Relaxed structures: I4/mmm Ba2ZrS4(001) on P-4m2 AlInAs2(112) [zincblende (110)]

6 cells of Ba2ZrS4(001) on 3 of AlInAs2(112), with [010] along [20-1]; the film is strained by +2.5% and −3.5% in the plane and +0.5% along its normal. The learned potential PET-MAD placed the film on the substrate, for up to three pairs of terminations. DFT then relaxed up to 6 Å on each side of the interface, with the rest of the substrate held and the rest of the film rigid, and the same atoms of each slab alone.

The strained slab of I4/mmm Ba2ZrS4(001) alone (36 Ba, 72 S and 18 Zr atoms), relaxed in r2SCAN+rVV10:
126
Lattice="5.8546 8.3105 0 -11.7091 8.3105 0 0 0 34.56" pbc="T T F"
S 0.078 4.643 6.77
S -3.826 7.428 6.77
S 3.004 8.809 6.77
S -7.732 10.189 6.77
S -0.899 11.569 6.771
S -4.805 14.344 6.769
Ba 0.571 1.204 7.185
Ba -3.334 3.964 7.187
Ba 3.5 5.356 7.187
Ba -7.239 6.74 7.186
Ba -0.408 8.131 7.185
Ba -4.31 10.889 7.186
S -1.379 2.576 9.348
Zr 0.081 4.659 9.315
S -5.291 5.35 9.344
S 1.537 6.739 9.344
Zr -3.826 7.425 9.316
S -9.195 8.12 9.346
Zr 3.008 8.814 9.317
S -2.359 9.502 9.35
Zr -7.73 10.194 9.316
Zr -0.898 11.58 9.318
S -6.261 12.271 9.346
Zr -4.803 14.349 9.316
S 2.038 3.282 9.386
S -1.875 6.039 9.379
S 4.956 7.424 9.383
S -5.773 8.816 9.383
S 1.061 10.206 9.385
S -2.844 12.973 9.38
Ba 0.568 1.194 11.618
Ba -3.335 3.964 11.618
Ba 3.495 5.349 11.618
Ba -7.238 6.734 11.618
Ba -0.408 8.119 11.618
Ba -4.311 10.89 11.618
S 0.077 4.654 11.95
S -3.826 7.424 11.95
S 3.004 8.809 11.95
S -7.729 10.194 11.95
S -0.899 11.58 11.95
S -4.802 14.35 11.95
S 0.564 1.189 14.693
S -3.339 3.959 14.693
S 3.492 5.345 14.693
S -7.242 6.73 14.693
S -0.412 8.115 14.693
S -4.314 10.885 14.693
Ba 0.079 4.655 15.025
Ba -3.824 7.425 15.025
Ba 3.006 8.81 15.025
Ba -7.727 10.195 15.025
Ba -0.897 11.581 15.025
Ba -4.8 14.351 15.025
Zr 0.565 1.195 17.283
S -1.387 2.578 17.281
S 2.032 3.27 17.28
Zr -3.338 3.965 17.283
S -5.291 5.348 17.281
Zr 3.492 5.35 17.283
S -1.871 6.04 17.28
Zr -7.241 6.735 17.283
S 1.54 6.733 17.281
S 4.959 7.425 17.28
S -9.194 8.118 17.281
Zr -0.411 8.12 17.283
S -5.775 8.81 17.28
S -2.363 9.504 17.281
S 1.056 10.195 17.28
Zr -4.314 10.89 17.283
S -6.266 12.274 17.281
S -2.847 12.965 17.28
Ba 0.08 4.657 19.539
Ba -3.823 7.427 19.539
Ba 3.007 8.812 19.539
Ba -7.726 10.197 19.539
Ba -0.896 11.582 19.539
Ba -4.799 14.352 19.539
S 0.565 1.191 19.871
S -3.338 3.962 19.871
S 3.492 5.347 19.871
S -7.242 6.732 19.871
S -0.411 8.117 19.871
S -4.314 10.887 19.871
S 0.076 4.652 22.614
S -3.827 7.422 22.614
S 3.004 8.807 22.614
S -7.73 10.192 22.614
S -0.899 11.578 22.614
S -4.802 14.348 22.614
Ba 0.567 1.192 22.946
Ba -3.336 3.963 22.946
Ba 3.494 5.348 22.946
Ba -7.239 6.733 22.946
Ba -0.409 8.118 22.946
Ba -4.312 10.888 22.946
S -1.387 2.574 25.211
S 2.019 3.255 25.174
Zr 0.082 4.663 25.239
S -5.29 5.344 25.211
S -1.885 6.025 25.174
S 1.541 6.729 25.211
Zr -3.822 7.433 25.239
S 4.946 7.41 25.174
S -9.193 8.114 25.211
S -5.787 8.796 25.174
Zr 3.009 8.818 25.239
S -2.362 9.499 25.211
Zr -7.725 10.203 25.239
S 1.043 10.181 25.174
Zr -0.894 11.588 25.239
S -6.265 12.27 25.211
S -2.86 12.951 25.174
Zr -4.797 14.358 25.239
Ba 0.572 1.195 27.352
Ba -3.331 3.965 27.352
Ba 3.499 5.35 27.352
Ba -7.234 6.736 27.352
Ba -0.404 8.121 27.352
Ba -4.307 10.891 27.352
S 0.076 4.647 27.78
S -3.827 7.418 27.78
S 3.003 8.803 27.78
S -7.73 10.188 27.78
S -0.9 11.573 27.78
S -4.803 14.343 27.78
